Relaxed structures from a DFT study of ZnEt2 adsorbed on fluorinated rutile TiO2(110), with 5.2 terminal F and 5.2 bridging F per nm²

They can include metastable forms and reference structures, such as a clean host or a free molecule. Learned potentials proposed many of the starting structures, and made any amorphous part.

A slab (C4F12H22O72Ti36Zn), relaxed in r2SCAN+rVV10 with the first 54 atoms held:
147
Lattice="10.9719 0 0 3.3121 10.4601 0 0 0 35" pbc="T T F"
H 0.694 0.504 5
H 3.074 2.247 5
H 5.455 3.991 5
H 7.835 5.734 5
H 10.216 7.477 5
H 12.597 9.221 5
H 6.2 1.511 5.433
O 2.484 1.582 5.391
O 4.865 3.325 5.391
H 8.581 3.255 5.433
H 10.962 4.998 5.433
O 7.245 5.068 5.391
H 2.371 6.741 5.433
O 9.626 6.812 5.391
H 4.751 8.485 5.433
O 12.007 8.555 5.391
H 7.132 10.228 5.433
O 3.415 10.299 5.391
O 6.676 0.872 6.001
O 9.057 2.615 6.001
O 11.438 4.358 6.001
O 2.846 6.102 6.001
O 5.227 7.845 6.001
O 7.608 9.588 6.001
Ti 0 0 7.27
Ti 5.486 0 7.27
O 9.032 0.152 7.27
O 4.321 1.591 7.27
Ti 2.381 1.743 7.27
Ti 7.867 1.743 7.27
O 11.413 1.895 7.27
O 6.701 3.335 7.27
Ti 4.761 3.487 7.27
Ti 10.247 3.487 7.27
O 2.821 3.639 7.27
O 9.082 5.078 7.27
Ti 1.656 5.23 7.27
Ti 7.142 5.23 7.27
O 5.202 5.382 7.27
O 11.463 6.821 7.27
Ti 4.037 6.973 7.27
Ti 9.523 6.973 7.27
O 7.583 7.125 7.27
O 2.871 8.565 7.27
Ti 6.417 8.717 7.27
Ti 11.903 8.717 7.27
O 9.963 8.869 7.27
O 5.252 10.308 7.27
O 6.676 0.872 8.538
O 9.057 2.615 8.538
O 11.438 4.358 8.538
O 2.846 6.102 8.538
O 5.227 7.845 8.538
O 7.608 9.588 8.538
O 2.403 1.734 9.298
O 4.78 3.475 9.298
O 7.159 5.218 9.302
O 9.544 6.964 9.307
O 11.922 8.706 9.306
O 3.336 10.452 9.302
O 8.624 0.722 10.538
Ti 1.155 0.823 10.546
Ti 6.69 0.863 10.477
O 11.006 2.464 10.536
Ti 3.589 2.606 10.485
Ti 9.07 2.604 10.476
O 7.137 2.747 10.55
O 2.414 4.206 10.537
Ti 11.451 4.347 10.474
Ti 6.026 4.391 10.543
O 4.793 5.95 10.535
Ti 2.862 6.093 10.475
O 7.173 7.695 10.54
Ti 5.241 7.835 10.478
Ti 10.733 7.836 10.535
O 9.554 9.44 10.541
Ti 7.621 9.577 10.477
O 4.758 1.006 10.551
O 9.52 4.489 10.55
Ti 8.378 6.111 10.638
O 11.903 6.233 10.553
O 3.312 7.978 10.551
Ti 13.087 9.562 10.637
O 5.692 9.722 10.55
O 2.403 1.741 11.842
O 4.768 3.481 11.845
O 7.154 5.221 11.842
O 9.537 6.965 11.846
O 11.922 8.713 11.846
O 3.33 10.458 11.842
O 6.704 0.858 12.524
O 9.073 2.601 12.526
O 11.447 4.344 12.518
O 2.872 6.097 12.522
O 5.246 7.83 12.529
O 7.624 9.569 12.525
Ti 5.492 0.004 13.702
Ti 2.38 1.721 13.724
Ti 7.907 1.702 13.715
Ti 4.801 3.477 13.722
Ti 10.242 3.501 13.709
Ti 1.688 5.201 13.686
Ti 4.045 6.981 13.721
Ti 6.449 8.682 13.716
O 9.036 0.171 13.821
O 4.366 1.554 13.786
O 11.422 1.908 13.825
O 6.726 3.301 13.827
O 2.812 3.655 13.8
O 9.113 5.036 13.815
O 5.204 5.39 13.825
O 11.498 6.789 13.812
O 7.577 7.137 13.825
O 2.915 8.531 13.824
O 9.965 8.878 13.82
O 5.285 10.277 13.817
Ti 9.552 6.974 13.928
Ti 11.913 8.69 13.929
Ti 7.146 5.211 13.958
Ti 3.344 10.456 13.956
F 6.691 0.859 15.04
F 9.077 2.604 15.044
F 11.46 4.353 15.036
F 2.859 6.074 15.043
F 5.246 7.836 15.046
F 7.625 9.588 15.041
F 0.019 0.007 15.721
F 2.473 1.752 15.665
F 4.696 3.46 15.679
F 7.164 5.211 15.721
F 9.541 6.943 15.694
F 11.93 8.711 15.694
Zn 3.331 2.954 16.966
H 11.356 2.694 17.055
H 1.829 4.832 17.136
H 4.606 0.348 17.344
H 5.903 1.557 17.354
C 1.882 4.032 17.881
C 5.128 1.085 17.957
C 11.621 3.186 17.992
H 10.767 3.822 18.264
C 4.2 2.083 18.589
H 5.643 0.517 18.749
H 11.714 2.422 18.766
H 2.284 4.396 18.823
H 4.68 2.904 19.118
H 3.368 1.668 19.153

A slab (C4F12H22O72Ti36Zn), relaxed in r2SCAN+rVV10 with the first 54 atoms held:
147
Lattice="10.9719 0 0 3.3121 10.4601 0 0 0 35" pbc="T T F"
H 0.694 0.504 5
H 3.074 2.247 5
H 5.455 3.991 5
H 7.835 5.734 5
H 10.216 7.477 5
H 12.597 9.221 5
H 6.2 1.511 5.433
O 2.484 1.582 5.391
O 4.865 3.325 5.391
H 8.581 3.255 5.433
H 10.962 4.998 5.433
O 7.245 5.068 5.391
H 2.371 6.741 5.433
O 9.626 6.812 5.391
H 4.751 8.485 5.433
O 12.007 8.555 5.391
H 7.132 10.228 5.433
O 3.415 10.299 5.391
O 6.676 0.872 6.001
O 9.057 2.615 6.001
O 11.438 4.358 6.001
O 2.846 6.102 6.001
O 5.227 7.845 6.001
O 7.608 9.588 6.001
Ti 0 0 7.27
Ti 5.486 0 7.27
O 9.032 0.152 7.27
O 4.321 1.591 7.27
Ti 2.381 1.743 7.27
Ti 7.867 1.743 7.27
O 11.413 1.895 7.27
O 6.701 3.335 7.27
Ti 4.761 3.487 7.27
Ti 10.247 3.487 7.27
O 2.821 3.639 7.27
O 9.082 5.078 7.27
Ti 1.656 5.23 7.27
Ti 7.142 5.23 7.27
O 5.202 5.382 7.27
O 11.463 6.821 7.27
Ti 4.037 6.973 7.27
Ti 9.523 6.973 7.27
O 7.583 7.125 7.27
O 2.871 8.565 7.27
Ti 6.417 8.717 7.27
Ti 11.903 8.717 7.27
O 9.963 8.869 7.27
O 5.252 10.308 7.27
O 6.676 0.872 8.538
O 9.057 2.615 8.538
O 11.438 4.358 8.538
O 2.846 6.102 8.538
O 5.227 7.845 8.538
O 7.608 9.588 8.538
O 2.403 1.734 9.298
O 4.78 3.476 9.299
O 7.16 5.218 9.302
O 9.544 6.965 9.306
O 11.922 8.706 9.306
O 3.336 10.453 9.302
O 8.624 0.723 10.538
Ti 1.155 0.823 10.546
Ti 6.691 0.864 10.475
O 11.006 2.465 10.538
Ti 3.59 2.605 10.485
Ti 9.072 2.604 10.478
O 7.138 2.748 10.548
O 2.415 4.206 10.538
Ti 11.451 4.348 10.477
Ti 6.027 4.39 10.543
O 4.792 5.949 10.537
Ti 2.861 6.092 10.477
O 7.173 7.694 10.538
Ti 5.241 7.835 10.476
Ti 10.732 7.837 10.535
O 9.554 9.44 10.54
Ti 7.621 9.578 10.474
O 5.691 9.722 10.549
O 4.758 1.006 10.55
O 9.521 4.49 10.552
Ti 8.377 6.112 10.639
O 11.902 6.232 10.553
O 3.311 7.977 10.55
Ti 13.088 9.561 10.637
O 2.401 1.744 11.842
O 4.773 3.474 11.845
O 7.153 5.223 11.842
O 9.535 6.967 11.846
O 11.921 8.714 11.846
O 3.331 10.456 11.842
O 6.705 0.863 12.522
O 9.074 2.602 12.529
O 11.45 4.345 12.525
O 2.867 6.098 12.524
O 5.245 7.83 12.526
O 7.622 9.567 12.518
Ti 5.491 0.008 13.685
Ti 2.381 1.72 13.725
Ti 7.899 1.718 13.721
Ti 4.787 3.498 13.722
Ti 10.247 3.497 13.715
Ti 1.684 5.204 13.702
Ti 4.032 6.994 13.715
Ti 6.452 8.676 13.71
O 9.036 0.174 13.829
O 4.356 1.548 13.795
O 11.416 1.905 13.822
O 6.732 3.304 13.82
O 2.822 3.663 13.792
O 9.114 5.038 13.82
O 5.2 5.385 13.832
O 11.495 6.79 13.815
O 7.574 7.138 13.82
O 2.913 8.533 13.816
O 9.965 8.882 13.816
O 5.289 10.282 13.819
Ti 9.555 6.97 13.928
Ti 11.903 8.704 13.929
Ti 0.029 0 13.956
Ti 7.148 5.208 13.958
F 6.675 0.863 15.043
F 9.075 2.608 15.046
F 11.463 4.347 15.041
F 2.86 6.092 15.04
F 5.244 7.84 15.044
F 7.63 9.584 15.035
F 2.445 1.788 15.665
F 4.742 3.397 15.68
F 7.158 5.22 15.721
F 9.526 6.964 15.694
F 11.933 8.708 15.694
F 3.35 10.44 15.721
Zn 3.854 2.243 16.965
H 5.207 0.255 17.135
H 6.051 9.962 17.075
H 1.706 4.194 17.332
H 3.229 5.104 17.343
C 4.463 0.545 17.883
C 2.558 4.492 17.947
C 6.605 10.075 18.007
H 6.966 9.072 18.279
C 3.256 3.325 18.584
H 2.155 5.148 18.735
H 4.935 0.828 18.821
H 5.909 10.391 18.785
H 2.623 2.644 19.148
H 4.178 3.558 19.114

A slab (C4F12H22O72Ti36Zn), relaxed in r2SCAN+rVV10 with the first 54 atoms held:
147
Lattice="10.9719 0 0 3.3121 10.4601 0 0 0 35" pbc="T T F"
H 0.694 0.504 5
H 3.074 2.247 5
H 5.455 3.991 5
H 7.835 5.734 5
H 10.216 7.477 5
H 12.597 9.221 5
H 6.2 1.511 5.433
O 2.484 1.582 5.391
O 4.865 3.325 5.391
H 8.581 3.255 5.433
H 10.962 4.998 5.433
O 7.245 5.068 5.391
H 2.371 6.741 5.433
O 9.626 6.812 5.391
H 4.751 8.485 5.433
O 12.007 8.555 5.391
H 7.132 10.228 5.433
O 3.415 10.299 5.391
O 6.676 0.872 6.001
O 9.057 2.615 6.001
O 11.438 4.358 6.001
O 2.846 6.102 6.001
O 5.227 7.845 6.001
O 7.608 9.588 6.001
Ti 0 0 7.27
Ti 5.486 0 7.27
O 9.032 0.152 7.27
O 4.321 1.591 7.27
Ti 2.381 1.743 7.27
Ti 7.867 1.743 7.27
O 11.413 1.895 7.27
O 6.701 3.335 7.27
Ti 4.761 3.487 7.27
Ti 10.247 3.487 7.27
O 2.821 3.639 7.27
O 9.082 5.078 7.27
Ti 1.656 5.23 7.27
Ti 7.142 5.23 7.27
O 5.202 5.382 7.27
O 11.463 6.821 7.27
Ti 4.037 6.973 7.27
Ti 9.523 6.973 7.27
O 7.583 7.125 7.27
O 2.871 8.565 7.27
Ti 6.417 8.717 7.27
Ti 11.903 8.717 7.27
O 9.963 8.869 7.27
O 5.252 10.308 7.27
O 6.676 0.872 8.538
O 9.057 2.615 8.538
O 11.438 4.358 8.538
O 2.846 6.102 8.538
O 5.227 7.845 8.538
O 7.608 9.588 8.538
O 2.403 1.734 9.299
O 4.78 3.475 9.297
O 7.16 5.217 9.302
O 9.545 6.965 9.306
O 11.922 8.706 9.306
O 3.336 10.453 9.302
O 8.623 0.722 10.54
Ti 1.156 0.823 10.543
Ti 6.691 0.863 10.477
O 11.006 2.464 10.536
Ti 3.593 2.609 10.485
Ti 9.071 2.605 10.478
O 2.414 4.206 10.537
Ti 11.451 4.346 10.475
Ti 6.028 4.392 10.546
O 4.793 5.95 10.536
Ti 2.862 6.092 10.474
O 7.173 7.695 10.538
Ti 5.242 7.835 10.476
Ti 10.735 7.837 10.535
O 9.554 9.44 10.54
Ti 7.621 9.578 10.477
O 5.692 9.723 10.55
O 4.757 1.006 10.551
O 7.138 2.747 10.55
O 9.52 4.489 10.551
Ti 8.379 6.113 10.637
O 11.902 6.232 10.553
O 3.312 7.978 10.55
Ti 13.089 9.562 10.64
O 2.398 1.746 11.845
O 4.771 3.475 11.842
O 7.154 5.223 11.842
O 9.536 6.966 11.846
O 11.922 8.712 11.846
O 3.332 10.457 11.842
O 6.702 0.859 12.525
O 9.078 2.602 12.529
O 11.446 4.341 12.522
O 2.869 6.096 12.518
O 5.247 7.834 12.526
O 7.625 9.566 12.524
Ti 5.492 0.006 13.702
Ti 2.389 1.713 13.721
Ti 7.902 1.711 13.716
Ti 4.796 3.49 13.724
Ti 10.249 3.491 13.721
Ti 1.685 5.201 13.686
Ti 4.036 6.992 13.709
Ti 6.456 8.675 13.715
O 9.036 0.171 13.825
O 4.355 1.546 13.786
O 11.417 1.905 13.825
O 6.733 3.304 13.816
O 2.822 3.661 13.801
O 9.114 5.035 13.824
O 5.2 5.386 13.825
O 11.496 6.787 13.812
O 7.576 7.136 13.821
O 2.915 8.531 13.814
O 9.967 8.879 13.821
O 5.29 10.284 13.827
Ti 9.557 6.967 13.929
Ti 11.907 8.699 13.929
Ti 0.03 0.001 13.958
Ti 7.149 5.209 13.956
F 6.684 0.864 15.041
F 9.073 2.603 15.046
F 11.472 4.347 15.044
F 2.857 6.087 15.036
F 5.243 7.831 15.044
F 7.628 9.579 15.04
F 2.439 1.806 15.68
F 4.739 3.41 15.665
F 7.144 5.223 15.721
F 9.534 6.955 15.694
F 11.941 8.699 15.694
F 3.336 10.442 15.721
Zn 3.328 2.961 16.962
H 4.48 5.685 17.05
H 2.003 4.966 17.137
H 3.95 0.106 17.336
H 5.472 1.015 17.357
C 2.749 4.67 17.88
C 4.61 0.713 17.956
C 3.935 5.582 17.988
H 3.593 6.59 18.264
C 3.902 1.876 18.589
H 4.999 0.052 18.746
H 2.283 4.397 18.823
H 4.636 5.257 18.759
H 2.971 1.641 19.101
H 4.525 2.554 19.168

A slab (C4F12H22O72Ti36Zn), relaxed in r2SCAN+rVV10 with the first 54 atoms held:
147
Lattice="10.9719 0 0 3.3121 10.4601 0 0 0 35" pbc="T T F"
H 0.694 0.504 5
H 3.074 2.247 5
H 5.455 3.991 5
H 7.835 5.734 5
H 10.216 7.477 5
H 12.597 9.221 5
H 6.2 1.511 5.433
O 2.484 1.582 5.391
O 4.865 3.325 5.391
H 8.581 3.255 5.433
H 10.962 4.998 5.433
O 7.245 5.068 5.391
H 2.371 6.741 5.433
O 9.626 6.812 5.391
H 4.751 8.485 5.433
O 12.007 8.555 5.391
H 7.132 10.228 5.433
O 3.415 10.299 5.391
O 6.676 0.872 6.001
O 9.057 2.615 6.001
O 11.438 4.358 6.001
O 2.846 6.102 6.001
O 5.227 7.845 6.001
O 7.608 9.588 6.001
Ti 0 0 7.27
Ti 5.486 0 7.27
O 9.032 0.152 7.27
O 4.321 1.591 7.27
Ti 2.381 1.743 7.27
Ti 7.867 1.743 7.27
O 11.413 1.895 7.27
O 6.701 3.335 7.27
Ti 4.761 3.487 7.27
Ti 10.247 3.487 7.27
O 2.821 3.639 7.27
O 9.082 5.078 7.27
Ti 1.656 5.23 7.27
Ti 7.142 5.23 7.27
O 5.202 5.382 7.27
O 11.463 6.821 7.27
Ti 4.037 6.973 7.27
Ti 9.523 6.973 7.27
O 7.583 7.125 7.27
O 2.871 8.565 7.27
Ti 6.417 8.717 7.27
Ti 11.903 8.717 7.27
O 9.963 8.869 7.27
O 5.252 10.308 7.27
O 6.676 0.872 8.538
O 9.057 2.615 8.538
O 11.438 4.358 8.538
O 2.846 6.102 8.538
O 5.227 7.845 8.538
O 7.608 9.588 8.538
O 2.403 1.735 9.305
O 4.78 3.476 9.305
O 7.165 5.223 9.301
O 9.545 6.963 9.296
O 11.922 8.706 9.296
O 3.33 10.448 9.3
O 8.623 0.72 10.537
Ti 6.691 0.862 10.476
O 11.003 2.465 10.538
Ti 3.592 2.607 10.536
Ti 9.071 2.605 10.477
O 2.412 4.21 10.54
Ti 11.451 4.348 10.477
O 9.522 4.492 10.55
O 4.793 5.953 10.539
Ti 2.861 6.093 10.477
Ti 8.301 6.056 10.544
O 7.176 7.695 10.536
Ti 5.241 7.835 10.478
Ti 10.734 7.838 10.489
O 3.309 7.977 10.549
O 9.557 9.437 10.537
Ti 7.621 9.578 10.476
Ti 13.167 9.619 10.544
Ti 1.235 0.882 10.635
O 4.76 1.002 10.553
O 7.142 2.747 10.55
Ti 5.948 4.333 10.636
O 11.899 6.235 10.55
O 5.691 9.72 10.551
O 2.393 1.736 11.846
O 4.779 3.483 11.845
O 7.161 5.225 11.84
O 9.54 6.976 11.837
O 11.916 8.704 11.837
O 3.324 10.454 11.84
O 6.697 0.87 12.524
O 9.076 2.602 12.529
O 11.455 4.335 12.524
O 2.873 6.088 12.525
O 5.246 7.832 12.528
O 7.619 9.575 12.524
Ti 7.862 1.765 13.715
Ti 10.286 3.444 13.715
Ti 1.659 5.24 13.7
Ti 4.067 6.948 13.717
Ti 9.53 6.942 13.726
Ti 6.421 8.722 13.717
Ti 11.931 8.729 13.727
Ti 8.829 10.431 13.699
O 9.032 0.157 13.821
O 4.354 1.56 13.815
O 11.406 1.908 13.821
O 6.743 3.302 13.815
O 2.824 3.649 13.821
O 9.117 5.053 13.815
O 5.205 5.402 13.825
O 11.496 6.776 13.777
O 7.584 7.133 13.814
O 2.906 8.536 13.808
O 9.966 8.893 13.785
O 5.284 10.267 13.82
Ti 2.417 1.737 13.928
Ti 4.76 3.474 13.928
Ti 7.169 5.232 13.952
Ti 3.32 10.438 13.952
F 6.693 0.851 15.042
F 9.073 2.605 15.045
F 11.453 4.361 15.042
F 2.848 6.098 15.04
F 5.244 7.836 15.043
F 7.639 9.574 15.041
F 9.573 7.028 15.649
F 11.895 8.633 15.648
F 2.388 1.725 15.692
F 4.797 3.476 15.692
F 7.177 5.213 15.715
F 3.318 10.45 15.715
Zn 10.709 7.865 17.044
H 8.24 0.278 17.226
H 9.938 4.972 17.281
H 9.217 9.722 17.435
H 12.224 6.063 17.585
C 10.041 9.454 18.106
C 7.819 0.022 18.199
C 11.356 6.333 18.198
C 10.286 5.282 18.267
H 7.413 0.953 18.622
H 10.684 4.383 18.76
H 9.422 5.607 18.848
H 11.945 10.164 18.852
H 9.669 9.084 19.058
H 11.664 6.746 19.155

A slab (C4F12H22O72Ti36Zn), relaxed in r2SCAN+rVV10 with the first 54 atoms held:
147
Lattice="10.9719 0 0 3.3121 10.4601 0 0 0 35" pbc="T T F"
H 0.694 0.504 5
H 3.074 2.247 5
H 5.455 3.991 5
H 7.835 5.734 5
H 10.216 7.477 5
H 12.597 9.221 5
H 6.2 1.511 5.433
O 2.484 1.582 5.391
O 4.865 3.325 5.391
H 8.581 3.255 5.433
H 10.962 4.998 5.433
O 7.245 5.068 5.391
H 2.371 6.741 5.433
O 9.626 6.812 5.391
H 4.751 8.485 5.433
O 12.007 8.555 5.391
H 7.132 10.228 5.433
O 3.415 10.299 5.391
O 6.676 0.872 6.001
O 9.057 2.615 6.001
O 11.438 4.358 6.001
O 2.846 6.102 6.001
O 5.227 7.845 6.001
O 7.608 9.588 6.001
Ti 0 0 7.27
Ti 5.486 0 7.27
O 9.032 0.152 7.27
O 4.321 1.591 7.27
Ti 2.381 1.743 7.27
Ti 7.867 1.743 7.27
O 11.413 1.895 7.27
O 6.701 3.335 7.27
Ti 4.761 3.487 7.27
Ti 10.247 3.487 7.27
O 2.821 3.639 7.27
O 9.082 5.078 7.27
Ti 1.656 5.23 7.27
Ti 7.142 5.23 7.27
O 5.202 5.382 7.27
O 11.463 6.821 7.27
Ti 4.037 6.973 7.27
Ti 9.523 6.973 7.27
O 7.583 7.125 7.27
O 2.871 8.565 7.27
Ti 6.417 8.717 7.27
Ti 11.903 8.717 7.27
O 9.963 8.869 7.27
O 5.252 10.308 7.27
O 6.676 0.872 8.538
O 9.057 2.615 8.538
O 11.438 4.358 8.538
O 2.846 6.102 8.538
O 5.227 7.845 8.538
O 7.608 9.588 8.538
O 2.401 1.734 9.304
O 4.781 3.477 9.304
O 7.161 5.22 9.307
O 9.543 6.968 9.315
O 11.919 8.709 9.315
O 3.334 10.451 9.308
O 8.624 0.725 10.536
Ti 1.142 0.812 10.545
Ti 6.695 0.87 10.457
O 11.009 2.465 10.543
Ti 3.593 2.603 10.464
Ti 9.076 2.607 10.476
O 7.14 2.753 10.547
O 2.416 4.204 10.542
Ti 11.453 4.35 10.481
Ti 6.042 4.401 10.543
O 4.793 5.948 10.542
Ti 2.857 6.09 10.481
O 7.172 7.696 10.537
Ti 5.237 7.83 10.477
Ti 10.731 7.842 10.536
Ti 7.611 9.575 10.458
O 5.686 9.723 10.547
O 4.756 1.008 10.552
O 9.52 4.492 10.558
Ti 8.385 6.119 10.649
O 11.902 6.234 10.557
O 3.309 7.979 10.56
O 9.551 9.444 10.556
Ti 13.081 9.558 10.65
O 7.148 5.232 11.85
O 0.011 0.006 11.851
O 2.412 1.738 11.856
O 4.77 3.469 11.853
O 9.535 6.97 11.856
O 11.917 8.716 11.856
O 6.719 0.884 12.507
O 9.08 2.604 12.536
O 11.455 4.345 12.532
O 2.867 6.09 12.532
O 5.245 7.832 12.538
O 7.592 9.56 12.511
Ti 8.857 10.392 13.564
Ti 2.341 1.75 13.7
Ti 7.9 1.772 13.728
Ti 4.779 3.54 13.695
Ti 10.259 3.513 13.728
Ti 1.664 5.233 13.736
Ti 4.021 6.98 13.728
Ti 6.393 8.703 13.735
O 9.018 0.181 13.85
O 6.74 3.312 13.81
O 2.825 3.646 13.838
O 9.112 5.049 13.831
O 11.499 6.789 13.826
O 2.903 8.538 13.833
O 9.955 8.892 13.798
O 5.274 10.273 13.814
O 4.374 1.541 13.873
O 11.419 1.92 13.858
O 5.193 5.396 13.854
Ti 9.536 6.958 13.944
O 7.574 7.157 13.854
Ti 11.927 8.711 13.942
Ti 0.003 0.002 13.977
Ti 7.154 5.237 13.974
F 6.598 0.871 15.053
F 9.063 2.615 15.066
F 11.451 4.355 15.061
F 2.86 6.096 15.06
F 5.235 7.846 15.067
F 7.644 9.676 15.062
F 2.527 1.622 15.708
F 4.844 3.344 15.707
F 7.164 5.193 15.738
F 9.543 6.996 15.709
F 11.883 8.726 15.709
F 3.343 10.447 15.741
Zn 4.426 1.488 15.93
H 5.185 0.346 17.098
H 6.474 2.676 17.379
H 7.45 1.217 17.602
H 2.607 0.247 17.779
C 6.606 1.784 17.994
H 3.828 2.505 17.971
C 5.349 0.926 18.063
C 4.091 1.631 18.587
H 5.527 0.041 18.684
C 2.896 0.698 18.732
H 6.859 2.118 19.002
H 2.024 1.237 19.102
H 6.433 10.351 19.431
H 4.357 2.061 19.556

A slab (C4F12H22O72Ti36Zn), relaxed in r2SCAN+rVV10 with the first 54 atoms held:
147
Lattice="10.9719 0 0 3.3121 10.4601 0 0 0 35" pbc="T T F"
H 0.694 0.504 5
H 3.074 2.247 5
H 5.455 3.991 5
H 7.835 5.734 5
H 10.216 7.477 5
H 12.597 9.221 5
H 6.2 1.511 5.433
O 2.484 1.582 5.391
O 4.865 3.325 5.391
H 8.581 3.255 5.433
H 10.962 4.998 5.433
O 7.245 5.068 5.391
H 2.371 6.741 5.433
O 9.626 6.812 5.391
H 4.751 8.485 5.433
O 12.007 8.555 5.391
H 7.132 10.228 5.433
O 3.415 10.299 5.391
O 6.676 0.872 6.001
O 9.057 2.615 6.001
O 11.438 4.358 6.001
O 2.846 6.102 6.001
O 5.227 7.845 6.001
O 7.608 9.588 6.001
Ti 0 0 7.27
Ti 5.486 0 7.27
O 9.032 0.152 7.27
O 4.321 1.591 7.27
Ti 2.381 1.743 7.27
Ti 7.867 1.743 7.27
O 11.413 1.895 7.27
O 6.701 3.335 7.27
Ti 4.761 3.487 7.27
Ti 10.247 3.487 7.27
O 2.821 3.639 7.27
O 9.082 5.078 7.27
Ti 1.656 5.23 7.27
Ti 7.142 5.23 7.27
O 5.202 5.382 7.27
O 11.463 6.821 7.27
Ti 4.037 6.973 7.27
Ti 9.523 6.973 7.27
O 7.583 7.125 7.27
O 2.871 8.565 7.27
Ti 6.417 8.717 7.27
Ti 11.903 8.717 7.27
O 9.963 8.869 7.27
O 5.252 10.308 7.27
O 6.676 0.872 8.538
O 9.057 2.615 8.538
O 11.438 4.358 8.538
O 2.846 6.102 8.538
O 5.227 7.845 8.538
O 7.608 9.588 8.538
O 2.401 1.733 9.304
O 4.782 3.476 9.304
O 7.161 5.219 9.308
O 9.543 6.968 9.315
O 11.92 8.708 9.315
O 3.334 10.451 9.308
O 8.624 0.724 10.536
Ti 1.141 0.811 10.545
Ti 6.696 0.87 10.457
O 11.009 2.464 10.542
Ti 3.593 2.602 10.464
Ti 9.078 2.606 10.476
O 7.14 2.752 10.548
O 2.417 4.203 10.541
Ti 11.454 4.349 10.481
Ti 6.042 4.4 10.543
O 4.793 5.947 10.542
Ti 2.858 6.09 10.481
O 7.172 7.695 10.536
Ti 5.238 7.829 10.476
Ti 10.73 7.84 10.536
Ti 7.612 9.575 10.458
O 5.686 9.722 10.548
O 4.757 1.007 10.553
O 9.52 4.491 10.559
Ti 8.384 6.118 10.649
O 11.902 6.234 10.558
O 3.31 7.978 10.56
O 9.551 9.443 10.556
Ti 13.08 9.557 10.65
O 0.011 0.006 11.851
O 2.411 1.738 11.856
O 4.77 3.468 11.854
O 7.148 5.231 11.85
O 9.535 6.97 11.856
O 11.917 8.716 11.856
O 6.721 0.883 12.507
O 9.081 2.602 12.536
O 11.456 4.343 12.532
O 2.867 6.088 12.532
O 5.245 7.829 12.537
O 7.593 9.558 12.509
Ti 8.858 10.39 13.562
Ti 2.342 1.748 13.7
Ti 7.901 1.771 13.728
Ti 4.78 3.537 13.697
Ti 10.26 3.512 13.729
Ti 1.665 5.231 13.736
Ti 4.021 6.978 13.728
Ti 6.392 8.7 13.734
O 6.741 3.31 13.81
O 2.826 3.645 13.839
O 9.113 5.047 13.831
O 11.499 6.787 13.826
O 2.903 8.536 13.833
O 9.956 8.89 13.797
O 5.274 10.271 13.812
O 9.019 0.179 13.85
O 4.374 1.538 13.87
O 11.42 1.918 13.858
O 5.193 5.394 13.856
Ti 9.537 6.957 13.943
O 7.574 7.155 13.854
Ti 11.927 8.709 13.942
Ti 0.003 0 13.976
Ti 7.154 5.236 13.975
F 6.599 0.869 15.052
F 9.064 2.613 15.066
F 11.452 4.354 15.062
F 2.86 6.095 15.061
F 5.236 7.845 15.066
F 7.644 9.674 15.06
F 2.529 1.617 15.706
F 4.846 3.334 15.709
F 7.165 5.192 15.739
F 9.543 6.995 15.709
F 11.883 8.724 15.709
F 3.344 10.444 15.74
Zn 4.428 1.478 15.929
H 5.199 0.302 17.066
H 6.432 2.651 17.42
H 7.437 1.21 17.62
H 2.62 0.125 17.705
C 5.338 0.86 18.046
C 6.576 1.748 18.016
H 3.781 2.407 17.974
C 4.057 1.524 18.57
H 8.84 10.425 18.649
C 2.882 0.56 18.673
H 1.991 1.069 19.04
H 6.809 2.062 19.034
H 6.428 10.201 19.356
H 4.3 1.934 19.554
